Relaxed structures from a DFT study of the etch step (*Si)2(*SiH)SiF + HF(g) + H2O(g) → (*Si)2SiF2 + *SiH2 + H2O(g) (HF breaking the Si-Si dimer bond, with H2O as the proton's relay; biaxially strained by +2%) on Si(100)-(2×1), with one H on each dimer atom

They can include metastable forms, forms that only their symmetry keeps from distorting, and reference structures, such as a clean host or a free molecule. Many lattices were held, and may come from another functional. Learned potentials proposed many of the starting structures, and made any amorphous part.

A slab (1 F, 23 H and 56 Si atoms), relaxed in r2SCAN+rVV10 with the first 32 atoms held:
80
Lattice="11.089 0 0 0 11.089 0 0 0 22.5" pbc="T T F"
H 0.822 0.822 6.005
H 6.364 0.82 6
H 1.95 1.95 6.005
H 7.497 1.953 6
H 3.594 3.594 6.005
H 9.136 3.592 6
H 4.723 4.723 6.005
H 10.269 4.725 6
H 0.82 6.364 6
H 6.366 6.366 6.005
H 1.953 7.497 6
H 7.495 7.495 6.005
H 3.592 9.136 6
H 9.139 9.139 6.005
H 4.725 10.269 6
H 10.267 10.267 6.005
Si 0 0 6.928
Si 5.545 0 6.928
Si 2.772 2.772 6.928
Si 8.317 2.772 6.928
Si 0 5.545 6.928
Si 5.545 5.545 6.928
Si 2.772 8.317 6.928
Si 8.317 8.317 6.928
Si 4.158 1.386 8.287
Si 9.703 1.386 8.287
Si 1.386 4.158 8.287
Si 6.931 4.158 8.287
Si 4.158 6.931 8.287
Si 9.703 6.931 8.287
Si 1.386 9.703 8.287
Si 6.931 9.703 8.287
Si 8.294 0.023 9.62
Si 5.569 2.747 9.619
Si 11.066 2.796 9.619
Si 8.338 5.522 9.62
Si 2.749 5.568 9.62
Si 0.024 8.293 9.619
Si 5.52 8.34 9.619
Si 2.795 11.068 9.62
Si 1.387 1.389 10.868
Si 4.16 4.157 10.864
Si 6.927 6.93 10.868
Si 9.704 9.703 10.865
Si 6.932 1.384 11.046
Si 9.702 4.158 11.043
Si 1.386 6.93 11.045
Si 4.158 9.704 11.043
Si 0.002 -0.001 12.155
Si 2.78 2.773 12.158
Si 5.545 5.538 12.159
Si 8.317 8.316 12.154
Si 8.322 2.77 12.429
Si 11.085 5.545 12.427
Si 2.771 8.321 12.426
Si 5.546 11.084 12.43
Si 9.792 1.297 13.64
Si 4.077 1.466 13.641
Si 1.463 4.071 13.638
Si 6.851 4.24 13.64
Si 4.245 6.854 13.637
Si 9.616 7.017 13.639
Si 7.019 9.614 13.64
Si 1.3 9.789 13.641
Si 2.244 0.529 14.829
Si 0.534 2.236 14.83
Si 5.025 3.292 14.823
Si 3.312 5.005 14.802
Si 7.787 6.073 14.829
Si 6.079 7.783 14.829
Si 10.559 8.846 14.83
Si 8.85 10.555 14.828
H 2.599 0.173 16.235
H 0.177 2.595 16.233
H 5.358 2.959 16.24
H 8.144 5.718 16.234
H 5.72 8.14 16.233
H 10.915 8.489 16.234
H 8.493 10.912 16.233
F 2.929 5.39 16.324

A slab (2 F, 26 H, 1 O and 56 Si atoms), relaxed in r2SCAN+rVV10 with the first 32 atoms held:
85
Lattice="11.089 0 0 0 11.089 0 0 0 25" pbc="T T F"
H 0.822 0.822 6.005
H 6.364 0.82 6
H 1.95 1.95 6.005
H 7.497 1.953 6
H 3.594 3.594 6.005
H 9.136 3.592 6
H 4.723 4.723 6.005
H 10.269 4.725 6
H 0.82 6.364 6
H 6.366 6.366 6.005
H 1.953 7.497 6
H 7.495 7.495 6.005
H 3.592 9.136 6
H 9.139 9.139 6.005
H 4.725 10.269 6
H 10.267 10.267 6.005
Si 0 0 6.928
Si 5.545 0 6.928
Si 2.772 2.772 6.928
Si 8.317 2.772 6.928
Si 0 5.545 6.928
Si 5.545 5.545 6.928
Si 2.772 8.317 6.928
Si 8.317 8.317 6.928
Si 4.158 1.386 8.287
Si 9.703 1.386 8.287
Si 1.386 4.158 8.287
Si 6.931 4.158 8.287
Si 4.158 6.931 8.287
Si 9.703 6.931 8.287
Si 1.386 9.703 8.287
Si 6.931 9.703 8.287
Si 8.291 0.024 9.618
Si 5.567 2.747 9.62
Si 11.069 2.797 9.621
Si 8.341 5.52 9.618
Si 2.749 5.564 9.62
Si 0.024 8.29 9.618
Si 5.52 8.343 9.618
Si 2.795 11.072 9.621
Si 1.391 1.394 10.875
Si 4.156 4.153 10.869
Si 6.93 6.932 10.86
Si 9.702 9.701 10.857
Si 6.929 1.386 11.046
Si 9.707 4.159 11.043
Si 1.385 6.924 11.044
Si 4.158 9.709 11.042
Si 11.085 -0.001 12.143
Si 5.546 5.541 12.145
Si 8.319 8.314 12.148
Si 2.778 2.777 12.183
Si 5.542 0.002 12.435
Si 8.322 2.77 12.421
Si 0.003 5.538 12.436
Si 2.771 8.319 12.414
Si 9.793 1.3 13.628
Si 6.851 4.243 13.622
Si 4.244 6.851 13.619
Si 9.617 7.016 13.635
Si 7.019 9.614 13.629
Si 1.296 9.784 13.618
Si 4.078 1.469 13.671
Si 1.464 4.069 13.675
Si 2.221 0.517 14.823
Si 5.032 3.319 14.829
Si 3.312 5.032 14.83
Si 7.785 6.073 14.817
Si 6.076 7.781 14.811
Si 10.56 8.847 14.817
Si 8.85 10.556 14.811
Si 0.517 2.228 14.85
H 2.548 0.078 16.214
H 0.113 2.564 16.242
H 5.46 3.007 16.226
H 8.134 5.714 16.224
H 5.715 8.138 16.217
H 10.92 8.498 16.223
H 8.493 10.913 16.218
F 2.951 5.537 16.315
F 2.774 2.772 16.96
H 3.372 2.177 17.422
H 4.181 0.282 17.698
H 5.27 1.362 17.749
O 4.386 1.148 18.07

A slab (2 F, 26 H, 1 O and 56 Si atoms), relaxed in r2SCAN+rVV10 with the first 32 atoms held:
85
Lattice="11.089 0 0 0 11.089 0 0 0 25" pbc="T T F"
H 0.822 0.822 6.005
H 6.364 0.82 6
H 1.95 1.95 6.005
H 7.497 1.953 6
H 3.594 3.594 6.005
H 9.136 3.592 6
H 4.723 4.723 6.005
H 10.269 4.725 6
H 0.82 6.364 6
H 6.366 6.366 6.005
H 1.953 7.497 6
H 7.495 7.495 6.005
H 3.592 9.136 6
H 9.139 9.139 6.005
H 4.725 10.269 6
H 10.267 10.267 6.005
Si 0 0 6.928
Si 5.545 0 6.928
Si 2.772 2.772 6.928
Si 8.317 2.772 6.928
Si 0 5.545 6.928
Si 5.545 5.545 6.928
Si 2.772 8.317 6.928
Si 8.317 8.317 6.928
Si 4.158 1.386 8.287
Si 9.703 1.386 8.287
Si 1.386 4.158 8.287
Si 6.931 4.158 8.287
Si 4.158 6.931 8.287
Si 9.703 6.931 8.287
Si 1.386 9.703 8.287
Si 6.931 9.703 8.287
Si 8.297 0.022 9.619
Si 5.569 2.749 9.619
Si 11.065 2.796 9.617
Si 8.329 5.524 9.618
Si 2.749 5.57 9.621
Si 0.029 8.29 9.621
Si 5.519 8.34 9.62
Si 2.796 11.067 9.618
Si 1.388 1.39 10.866
Si 4.163 4.162 10.865
Si 6.919 6.929 10.876
Si 9.706 9.697 10.865
Si 6.932 1.382 11.042
Si 9.697 4.161 11.03
Si 4.156 9.702 11.041
Si 1.393 6.932 11.054
Si 2.781 2.776 12.153
Si 5.541 5.534 12.176
Si 8.32 8.31 12.156
Si 0.009 11.082 12.154
Si 8.323 2.77 12.418
Si 11.077 5.539 12.414
Si 2.802 8.307 12.442
Si 5.549 11.079 12.423
Si 9.775 1.282 13.626
Si 4.11 1.496 13.628
Si 1.454 4.068 13.61
Si 6.864 4.234 13.639
Si 9.625 7.011 13.638
Si 7.02 9.61 13.635
Si 1.302 9.761 13.637
Si 4.253 6.827 13.677
Si 2.235 0.554 14.751
Si 0.512 2.244 14.786
Si 4.949 3.415 14.751
Si 7.796 6.071 14.825
Si 6.091 7.782 14.832
Si 10.562 8.835 14.84
Si 8.851 10.542 14.822
Si 2.969 5.267 14.969
F 1.942 6.481 15.462
H 5.461 2.884 16.114
H 2.566 0.263 16.208
H 0.212 2.578 16.216
H 8.155 5.712 16.23
H 5.753 8.147 16.241
H 10.907 8.495 16.249
H 8.493 10.914 16.225
F 2.937 4.723 16.619
H 2.91 1.737 16.929
H 4.336 2.477 16.895
H 3.067 3.401 17.071
O 3.43 2.465 17.362

A slab (2 F, 26 H, 1 O and 56 Si atoms), relaxed in r2SCAN+rVV10 with the first 32 atoms held:
85
Lattice="11.089 0 0 0 11.089 0 0 0 25" pbc="T T F"
H 0.822 0.822 6.005
H 6.364 0.82 6
H 1.95 1.95 6.005
H 7.497 1.953 6
H 3.594 3.594 6.005
H 9.136 3.592 6
H 4.723 4.723 6.005
H 10.269 4.725 6
H 0.82 6.364 6
H 6.366 6.366 6.005
H 1.953 7.497 6
H 7.495 7.495 6.005
H 3.592 9.136 6
H 9.139 9.139 6.005
H 4.725 10.269 6
H 10.267 10.267 6.005
Si 0 0 6.928
Si 5.545 0 6.928
Si 2.772 2.772 6.928
Si 8.317 2.772 6.928
Si 0 5.545 6.928
Si 5.545 5.545 6.928
Si 2.772 8.317 6.928
Si 8.317 8.317 6.928
Si 4.158 1.386 8.287
Si 9.703 1.386 8.287
Si 1.386 4.158 8.287
Si 6.931 4.158 8.287
Si 4.158 6.931 8.287
Si 9.703 6.931 8.287
Si 1.386 9.703 8.287
Si 6.931 9.703 8.287
Si 8.291 0.023 9.616
Si 5.567 2.747 9.623
Si 11.087 2.791 9.619
Si 8.326 5.527 9.618
Si 2.748 5.566 9.622
Si 0.022 8.293 9.618
Si 5.526 8.324 9.619
Si 2.79 11.086 9.618
Si 1.413 1.412 10.91
Si 4.153 4.153 10.874
Si 6.909 6.907 10.904
Si 9.7 9.703 10.86
Si 6.931 1.384 11.045
Si 9.711 4.162 11.001
Si 1.384 6.93 11.043
Si 4.159 9.71 11
Si 0.001 0.004 12.144
Si 2.819 2.799 12.239
Si 5.513 5.498 12.213
Si 8.313 8.313 12.152
Si 8.353 2.784 12.384
Si 11.061 5.541 12.406
Si 2.769 8.359 12.384
Si 5.53 11.065 12.403
Si 9.79 1.305 13.617
Si 6.897 4.209 13.636
Si 4.242 6.92 13.615
Si 9.616 7.025 13.637
Si 7.015 9.621 13.624
Si 1.295 9.799 13.624
Si 4.104 1.423 13.681
Si 1.414 4.073 13.66
Si 7.793 6.071 14.822
Si 6.091 7.796 14.83
Si 10.552 8.863 14.814
Si 8.846 10.567 14.799
Si 2.239 0.505 14.858
Si 0.518 2.211 14.852
Si 2.683 5.669 14.863
Si 5.663 2.678 14.951
F 1.609 6.722 15.438
H 6.66 1.688 15.457
H 5.078 3.352 16.13
H 2.558 0.058 16.24
H 0.096 2.566 16.238
F 3.346 5.101 16.22
H 8.144 5.727 16.232
H 5.727 8.147 16.234
H 10.874 8.547 16.233
H 8.494 10.921 16.206
H 2.991 3.476 17.195
O 2.848 2.526 17.292
H 2.084 2.445 17.872

A slab (2 F, 26 H, 1 O and 56 Si atoms), relaxed in r2SCAN+rVV10 with the first 32 atoms held:
85
Lattice="11.089 0 0 0 11.089 0 0 0 25" pbc="T T F"
H 0.822 0.822 6.005
H 6.364 0.82 6
H 1.95 1.95 6.005
H 7.497 1.953 6
H 3.594 3.594 6.005
H 9.136 3.592 6
H 4.723 4.723 6.005
H 10.269 4.725 6
H 0.82 6.364 6
H 6.366 6.366 6.005
H 1.953 7.497 6
H 7.495 7.495 6.005
H 3.592 9.136 6
H 9.139 9.139 6.005
H 4.725 10.269 6
H 10.267 10.267 6.005
Si 0 0 6.928
Si 5.545 0 6.928
Si 2.772 2.772 6.928
Si 8.317 2.772 6.928
Si 0 5.545 6.928
Si 5.545 5.545 6.928
Si 2.772 8.317 6.928
Si 8.317 8.317 6.928
Si 4.158 1.386 8.287
Si 9.703 1.386 8.287
Si 1.386 4.158 8.287
Si 6.931 4.158 8.287
Si 4.158 6.931 8.287
Si 9.703 6.931 8.287
Si 1.386 9.703 8.287
Si 6.931 9.703 8.287
Si 8.293 0.026 9.619
Si 5.57 2.749 9.62
Si 11.063 2.797 9.619
Si 8.334 5.522 9.62
Si 2.752 5.568 9.62
Si 0.026 8.293 9.618
Si 5.52 8.338 9.62
Si 2.796 11.065 9.618
Si 1.385 1.387 10.86
Si 4.164 4.161 10.868
Si 6.923 6.927 10.874
Si 9.703 9.703 10.86
Si 6.932 1.389 11.047
Si 9.696 4.158 11.043
Si 1.391 6.931 11.043
Si 4.16 9.703 11.044
Si 0.001 0 12.148
Si 2.78 2.767 12.146
Si 8.318 8.318 12.147
Si 5.546 5.535 12.179
Si 8.313 2.776 12.439
Si 11.083 5.549 12.414
Si 2.777 8.317 12.432
Si 5.548 11.087 12.426
Si 9.791 1.298 13.634
Si 4.079 1.471 13.632
Si 1.458 4.067 13.611
Si 9.614 7.015 13.626
Si 7.019 9.613 13.631
Si 1.301 9.79 13.633
Si 6.849 4.244 13.674
Si 4.253 6.859 13.662
Si 2.247 0.531 14.817
Si 0.536 2.237 14.816
Si 5.014 3.284 14.847
Si 3.296 4.993 14.785
Si 7.805 6.081 14.849
Si 6.099 7.792 14.847
Si 10.559 8.844 14.813
Si 8.851 10.554 14.818
H 2.6 0.176 16.224
H 0.184 2.605 16.22
H 8.228 5.739 16.234
H 5.74 8.201 16.233
H 10.916 8.485 16.219
H 8.496 10.908 16.224
H 5.322 2.898 16.252
F 2.779 5.382 16.295
F 5.675 5.497 17.067
H 5.075 6.037 17.595
H 3.207 6.475 17.735
O 3.92 6.84 18.282
H 3.731 6.556 19.182

A slab (2 F, 26 H, 1 O and 56 Si atoms), relaxed in r2SCAN+rVV10 with the first 32 atoms held:
85
Lattice="11.089 0 0 0 11.089 0 0 0 25" pbc="T T F"
H 0.822 0.822 6.005
H 6.364 0.82 6
H 1.95 1.95 6.005
H 7.497 1.953 6
H 3.594 3.594 6.005
H 9.136 3.592 6
H 4.723 4.723 6.005
H 10.269 4.725 6
H 0.82 6.364 6
H 6.366 6.366 6.005
H 1.953 7.497 6
H 7.495 7.495 6.005
H 3.592 9.136 6
H 9.139 9.139 6.005
H 4.725 10.269 6
H 10.267 10.267 6.005
Si 0 0 6.928
Si 5.545 0 6.928
Si 2.772 2.772 6.928
Si 8.317 2.772 6.928
Si 0 5.545 6.928
Si 5.545 5.545 6.928
Si 2.772 8.317 6.928
Si 8.317 8.317 6.928
Si 4.158 1.386 8.287
Si 9.703 1.386 8.287
Si 1.386 4.158 8.287
Si 6.931 4.158 8.287
Si 4.158 6.931 8.287
Si 9.703 6.931 8.287
Si 1.386 9.703 8.287
Si 6.931 9.703 8.287
Si 8.291 0.024 9.619
Si 5.568 2.748 9.62
Si 11.067 2.796 9.62
Si 8.339 5.521 9.619
Si 2.749 5.566 9.62
Si 0.024 8.293 9.618
Si 5.519 8.343 9.619
Si 2.795 11.069 9.62
Si 1.39 1.393 10.871
Si 4.157 4.154 10.866
Si 6.927 6.931 10.863
Si 9.702 9.704 10.861
Si 6.929 1.385 11.047
Si 9.702 4.159 11.042
Si 1.386 6.929 11.044
Si 4.159 9.709 11.043
Si 11.088 0.001 12.148
Si 5.544 5.54 12.15
Si 2.785 2.767 12.171
Si 8.32 8.314 12.15
Si 5.54 0.004 12.436
Si 8.318 2.773 12.426
Si 0 5.541 12.428
Si 2.769 8.324 12.42
Si 9.796 1.306 13.634
Si 1.465 4.069 13.644
Si 6.843 4.24 13.632
Si 4.237 6.85 13.626
Si 9.618 7.015 13.636
Si 7.017 9.616 13.628
Si 1.299 9.794 13.629
Si 4.078 1.466 13.669
Si 2.238 0.52 14.839
Si 0.535 2.233 14.838
Si 5.029 3.3 14.839
Si 3.31 5.009 14.811
Si 7.791 6.065 14.821
Si 6.083 7.773 14.802
Si 10.567 8.842 14.822
Si 8.86 10.551 14.803
H 2.56 0.125 16.238
H 0.164 2.594 16.236
H 5.402 3.001 16.248
H 8.137 5.718 16.231
H 5.721 8.129 16.214
H 10.917 8.495 16.23
H 8.5 10.909 16.216
F 2.919 5.433 16.317
O 5.543 11.081 16.503
H 6.498 0.101 16.609
H 5.392 10.131 16.596
H 4.579 0.969 17.431
F 4.001 1.543 17.915

A slab (2 F, 26 H, 1 O and 56 Si atoms), relaxed in r2SCAN+rVV10 with the first 32 atoms held:
85
Lattice="11.089 0 0 0 11.089 0 0 0 25" pbc="T T F"
H 0.822 0.822 6.005
H 6.364 0.82 6
H 1.95 1.95 6.005
H 7.497 1.953 6
H 3.594 3.594 6.005
H 9.136 3.592 6
H 4.723 4.723 6.005
H 10.269 4.725 6
H 0.82 6.364 6
H 6.366 6.366 6.005
H 1.953 7.497 6
H 7.495 7.495 6.005
H 3.592 9.136 6
H 9.139 9.139 6.005
H 4.725 10.269 6
H 10.267 10.267 6.005
Si 0 0 6.928
Si 5.545 0 6.928
Si 2.772 2.772 6.928
Si 8.317 2.772 6.928
Si 0 5.545 6.928
Si 5.545 5.545 6.928
Si 2.772 8.317 6.928
Si 8.317 8.317 6.928
Si 4.158 1.386 8.287
Si 9.703 1.386 8.287
Si 1.386 4.158 8.287
Si 6.931 4.158 8.287
Si 4.158 6.931 8.287
Si 9.703 6.931 8.287
Si 1.386 9.703 8.287
Si 6.931 9.703 8.287
Si 8.291 0.024 9.617
Si 5.566 2.748 9.62
Si 11.069 2.796 9.621
Si 8.341 5.521 9.618
Si 2.749 5.565 9.62
Si 0.024 8.29 9.618
Si 5.52 8.343 9.618
Si 2.794 11.072 9.621
Si 1.391 1.394 10.876
Si 4.156 4.153 10.869
Si 6.93 6.932 10.86
Si 9.701 9.702 10.857
Si 6.929 1.387 11.045
Si 9.707 4.159 11.043
Si 1.385 6.924 11.044
Si 4.157 9.709 11.042
Si 5.546 5.542 12.144
Si 8.318 8.315 12.149
Si 11.085 11.088 12.143
Si 2.778 2.777 12.183
Si 5.541 0.003 12.434
Si 8.322 2.77 12.42
Si 0.003 5.538 12.437
Si 2.77 8.318 12.415
Si 9.792 1.3 13.627
Si 6.851 4.243 13.622
Si 4.243 6.85 13.619
Si 9.616 7.016 13.634
Si 7.017 9.614 13.63
Si 1.296 9.784 13.619
Si 4.077 1.468 13.67
Si 1.465 4.069 13.676
Si 2.221 0.517 14.823
Si 0.516 2.226 14.849
Si 5.032 3.317 14.829
Si 3.314 5.029 14.831
Si 7.785 6.073 14.817
Si 6.076 7.781 14.811
Si 10.559 8.847 14.817
Si 8.851 10.557 14.81
H 2.552 0.078 16.213
H 0.11 2.562 16.241
H 5.463 3.001 16.226
H 8.134 5.715 16.224
H 5.715 8.14 16.216
H 10.918 8.497 16.224
H 8.493 10.915 16.218
F 2.956 5.536 16.317
F 2.781 2.769 16.947
H 3.376 2.175 17.415
H 5.258 1.326 17.722
H 4.146 0.272 17.795
O 4.38 1.161 18.087

A slab (2 F, 26 H, 1 O and 56 Si atoms), relaxed in r2SCAN+rVV10 with the first 32 atoms held:
85
Lattice="11.089 0 0 0 11.089 0 0 0 25" pbc="T T F"
H 0.822 0.822 6.005
H 6.364 0.82 6
H 1.95 1.95 6.005
H 7.497 1.953 6
H 3.594 3.594 6.005
H 9.136 3.592 6
H 4.723 4.723 6.005
H 10.269 4.725 6
H 0.82 6.364 6
H 6.366 6.366 6.005
H 1.953 7.497 6
H 7.495 7.495 6.005
H 3.592 9.136 6
H 9.139 9.139 6.005
H 4.725 10.269 6
H 10.267 10.267 6.005
Si 0 0 6.928
Si 5.545 0 6.928
Si 2.772 2.772 6.928
Si 8.317 2.772 6.928
Si 0 5.545 6.928
Si 5.545 5.545 6.928
Si 2.772 8.317 6.928
Si 8.317 8.317 6.928
Si 4.158 1.386 8.287
Si 9.703 1.386 8.287
Si 1.386 4.158 8.287
Si 6.931 4.158 8.287
Si 4.158 6.931 8.287
Si 9.703 6.931 8.287
Si 1.386 9.703 8.287
Si 6.931 9.703 8.287
Si 8.293 0.026 9.618
Si 5.569 2.75 9.62
Si 11.063 2.796 9.619
Si 8.335 5.521 9.621
Si 2.752 5.568 9.62
Si 0.026 8.293 9.618
Si 5.52 8.338 9.62
Si 2.795 11.066 9.619
Si 1.386 1.388 10.864
Si 4.162 4.159 10.868
Si 6.922 6.925 10.873
Si 9.705 9.704 10.858
Si 6.932 1.389 11.046
Si 9.697 4.158 11.043
Si 1.391 6.931 11.044
Si 4.158 9.701 11.044
Si 8.319 8.318 12.142
Si 2.778 2.771 12.151
Si 5.542 5.535 12.177
Si 0.001 11.088 12.15
Si 5.544 0 12.422
Si 8.314 2.775 12.437
Si 0 5.543 12.417
Si 2.776 8.316 12.433
Si 9.793 1.3 13.635
Si 4.078 1.473 13.633
Si 1.468 4.072 13.626
Si 9.62 7.017 13.618
Si 7.021 9.619 13.621
Si 1.302 9.79 13.635
Si 6.84 4.233 13.668
Si 4.24 6.846 13.662
Si 2.246 0.532 14.819
Si 0.536 2.24 14.82
Si 3.294 5 14.834
Si 7.802 6.081 14.821
Si 6.092 7.793 14.818
Si 10.557 8.844 14.813
Si 8.85 10.554 14.813
Si 5.01 3.282 14.855
H 2.601 0.175 16.225
H 0.179 2.599 16.224
H 5.344 2.875 16.246
H 8.228 5.745 16.213
H 5.739 8.206 16.211
H 10.902 8.482 16.221
H 8.489 10.9 16.222
F 2.796 5.392 16.315
F 5.584 5.442 17.029
H 6.077 6.006 17.629
H 6.723 7.884 18.225
H 7.866 6.87 18.286
O 6.942 6.997 18.532

A slab (2 F, 24 H and 56 Si atoms), relaxed in r2SCAN+rVV10 with the first 32 atoms held:
82
Lattice="11.089 0 0 0 11.089 0 0 0 25" pbc="T T F"
H 0.822 0.822 6.005
H 6.364 0.82 6
H 1.95 1.95 6.005
H 7.497 1.953 6
H 3.594 3.594 6.005
H 9.136 3.592 6
H 4.723 4.723 6.005
H 10.269 4.725 6
H 0.82 6.364 6
H 6.366 6.366 6.005
H 1.953 7.497 6
H 7.495 7.495 6.005
H 3.592 9.136 6
H 9.139 9.139 6.005
H 4.725 10.269 6
H 10.267 10.267 6.005
Si 0 0 6.928
Si 5.545 0 6.928
Si 2.772 2.772 6.928
Si 8.317 2.772 6.928
Si 0 5.545 6.928
Si 5.545 5.545 6.928
Si 2.772 8.317 6.928
Si 8.317 8.317 6.928
Si 4.158 1.386 8.287
Si 9.703 1.386 8.287
Si 1.386 4.158 8.287
Si 6.931 4.158 8.287
Si 4.158 6.931 8.287
Si 9.703 6.931 8.287
Si 1.386 9.703 8.287
Si 6.931 9.703 8.287
Si 8.295 0.023 9.617
Si 5.57 2.747 9.621
Si 11.085 2.791 9.62
Si 8.323 5.527 9.618
Si 2.748 5.569 9.621
Si 0.022 8.295 9.617
Si 5.526 8.321 9.62
Si 2.79 11.083 9.618
Si 1.413 1.41 10.908
Si 4.159 4.159 10.868
Si 6.908 6.905 10.908
Si 9.703 9.703 10.864
Si 6.934 1.384 11.044
Si 9.703 4.16 11
Si 1.384 6.934 11.041
Si 4.157 9.703 11.001
Si 0.005 0.004 12.153
Si 2.82 2.808 12.22
Si 5.511 5.498 12.222
Si 8.313 8.312 12.154
Si 8.348 2.784 12.393
Si 11.054 5.545 12.393
Si 2.772 8.353 12.395
Si 5.534 11.059 12.393
Si 9.788 1.303 13.626
Si 4.108 1.427 13.649
Si 1.409 4.082 13.631
Si 4.234 6.908 13.632
Si 9.614 7.021 13.637
Si 7.014 9.617 13.626
Si 1.295 9.792 13.637
Si 6.89 4.207 13.652
Si 2.244 0.525 14.831
Si 0.522 2.231 14.834
Si 7.794 6.071 14.83
Si 6.089 7.794 14.834
Si 10.55 8.855 14.823
Si 8.844 10.561 14.806
Si 5.662 2.652 14.95
Si 2.685 5.631 14.877
H 6.665 1.647 15.413
F 1.631 6.684 15.486
H 2.583 0.169 16.239
H 0.165 2.588 16.237
H 5.058 3.258 16.16
F 3.347 4.97 16.173
H 8.151 5.732 16.239
H 5.733 8.152 16.238
H 10.873 8.532 16.24
H 8.49 10.914 16.212
